Relaxed crystal structures

Pd8Au2Al (C2/m), relaxed in r2SCAN:
{"group": "C2/m", "cell": {"a": 14.1, "b": 3.95, "c": 6.264, "beta": 106.29}, "sites": [["Pd", "4i", 0.0871, 0, 0.4405], ["Pd", "4i", 0.1768, 0, 0.9084], ["Pd", "4i", 0.3691, 0, 0.8297], ["Pd", "4i", 0.4563, 0, 0.2713], ["Au", "4i", 0.2746, 0, 0.3614], ["Al", "2a", 0, 0, 0]]}

VPd6Al (P4/mmm), relaxed in r2SCAN:
{"group": "P4/mmm", "cell": {"a": 3.866, "c": 7.754}, "sites": [["V", "1a", 0, 0, 0], ["Pd", "1c", 0.5, 0.5, 0], ["Pd", "1d", 0.5, 0.5, 0.5], ["Pd", "4i", 0, 0.5, 0.2488], ["Al", "1b", 0, 0, 0.5]]}

Pd5Al6 (Immm), relaxed in r2SCAN:
{"group": "Immm", "cell": {"a": 4.241, "b": 6.127, "c": 12.646}, "sites": [["Pd", "2a", 0, 0, 0], ["Pd", "4i", 0, 0, 0.3298], ["Pd", "4j", 0.5, 0, 0.1681], ["Al", "4h", 0, 0.2334, 0.5], ["Al", "8l", 0, 0.2588, 0.1598]]}

Pd5Al6 (P-3m1), relaxed in r2SCAN:
{"group": "P-3m1", "cell": {"a": 4.269, "c": 10.47}, "sites": [["Pd", "1b", 0, 0, 0.5], ["Pd", "2d", "1/3", "2/3", 0.8334], ["Pd", "2d", "1/3", "2/3", 0.324], ["Al", "2d", "1/3", "2/3", 0.0732], ["Al", "2c", 0, 0, 0.242], ["Al", "2d", "1/3", "2/3", 0.5809]]}

Y2Pd2Al (C2/c), relaxed in r2SCAN:
{"group": "C2/c", "cell": {"a": 9.816, "b": 5.543, "c": 7.911, "beta": 104.38}, "sites": [["Y", "8f", 0.1498, 0.1454, 0.1499], ["Pd", "8f", 0.129, 0.3673, 0.5], ["Al", "4e", 0, 0.6564, 0.25]]}

Y2Pd2Al (Immm), relaxed in r2SCAN:
{"group": "Immm", "cell": {"a": 8.522, "b": 5.671, "c": 4.322}, "sites": [["Y", "4f", 0.2018, 0.5, 0], ["Pd", "4h", 0, 0.2595, 0.5], ["Al", "2a", 0, 0, 0]]}
